Relaxed structures: YMnSi

One point defect at a time was put into YMnSi: Y-on-Mn antisite; Y vacancy. The perfect cell has 24 atoms. Its lattice was held, and the atoms relaxed.

A neutral Y-on-Mn antisite in YMnSi (Pnma), 24-atom cell, spin-polarized, relaxed in r2SCAN:
24
Lattice="-6.9837 4.1226 0 -6.9837 -4.1226 0 0 4.1226 8.0006" pbc="T T T"
Mn -2.476 1.031 0.458
Y -9.431 1.031 0.561
Si -5.047 1.031 0.905
Si -12.15 1.031 0.984
Y -7.09 -1.077 1.503
Y -7.09 3.139 1.503
Y -3.665 2.993 2.603
Y -10.649 3.191 2.603
Si -1.53 1.031 3.097
Si -8.475 1.031 3.255
Mn -5.948 1.031 3.503
Mn -5.993 5.153 3.508
Mn -7.984 -1.059 4.504
Mn -7.984 3.12 4.504
Si -12.452 3.088 4.908
Si -5.469 3.096 4.908
Y -10.39 1.031 5.416
Y -3.371 1.031 5.407
Y -6.813 1.031 6.505
Y -6.811 5.153 6.496
Si -8.891 3.005 6.945
Si -1.907 3.179 6.945
Mn -11.488 3.074 7.494
Mn -4.504 3.109 7.494

A neutral Y-on-Mn antisite in YMnSi (Pnma), 24-atom cell, spin-polarized, relaxed in PBEsol:
24
Lattice="-6.8821 4.0601 0 -6.8821 -4.0601 0 0 4.0601 7.57" pbc="T T T"
Mn -2.455 1.015 0.435
Y -9.198 1.015 0.64
Si -11.899 1.015 0.846
Si -4.927 1.015 0.81
Y -6.914 -1.069 1.446
Y -6.914 3.099 1.446
Y -3.584 2.954 2.429
Y -10.466 3.136 2.429
Si -1.475 1.015 2.944
Si -8.233 1.015 3.256
Mn -5.835 1.015 3.276
Mn -5.905 5.075 3.295
Mn -7.886 -1.077 4.273
Mn -7.886 3.107 4.273
Si -5.469 3.039 4.583
Si -12.351 3.051 4.583
Y -10.338 1.015 5.125
Y -3.395 1.015 5.178
Y -6.79 1.015 6.112
Y -6.764 5.075 6.106
Si -8.828 2.926 6.581
Si -1.946 3.164 6.581
Mn -11.296 3.034 7.096
Mn -4.414 3.056 7.096

A neutral Y vacancy in YMnSi (Pnma), 24-atom cell, spin-polarized, relaxed in r2SCAN:
23
Lattice="-6.9837 4.1226 0 -6.9837 -4.1226 0 0 4.1226 8.0006" pbc="T T T"
Mn -2.519 1.031 0.43
Mn -9.454 1.031 0.516
Si -12.005 1.031 0.893
Si -5.035 1.031 0.972
Y -7.109 -1.064 1.458
Y -7.109 3.125 1.458
Y -10.601 3.059 2.579
Y -3.617 3.125 2.579
Si -8.504 1.031 3.058
Si -1.563 1.031 3.094
Mn -5.98 1.031 3.483
Mn -5.994 5.153 3.54
Mn -7.99 -1.027 4.499
Mn -7.99 3.088 4.499
Si -12.439 3.11 4.9
Si -5.456 3.074 4.9
Y -3.365 1.031 5.49
Y -6.891 1.031 6.51
Y -6.823 5.153 6.533
Si -8.921 3.124 7.095
Si -1.937 3.06 7.095
Mn -11.439 3.055 7.468
Mn -4.455 3.129 7.468

A neutral Y vacancy in YMnSi (Pnma), 24-atom cell, spin-polarized, relaxed in PBEsol:
23
Lattice="-6.8821 4.0601 0 -6.8821 -4.0601 0 0 4.0601 7.57" pbc="T T T"
Mn -2.495 1.015 0.421
Mn -9.302 1.015 0.484
Si -11.76 1.015 0.774
Si -4.891 1.015 0.945
Y -6.959 -1.026 1.387
Y -6.959 3.056 1.387
Y -10.392 2.983 2.456
Y -3.51 3.107 2.456
Si -1.489 1.015 2.922
Si -8.29 1.015 2.989
Mn -5.865 1.015 3.313
Mn -5.933 5.075 3.312
Mn -7.858 -1.047 4.254
Mn -7.858 3.077 4.254
Si -12.32 3.049 4.622
Si -5.438 3.041 4.622
Y -3.383 1.015 5.217
Y -6.87 1.015 6.113
Y -6.761 5.075 6.181
Si -8.884 3.038 6.693
Si -2.002 3.052 6.693
Mn -11.286 2.974 7.074
Mn -4.404 3.116 7.074
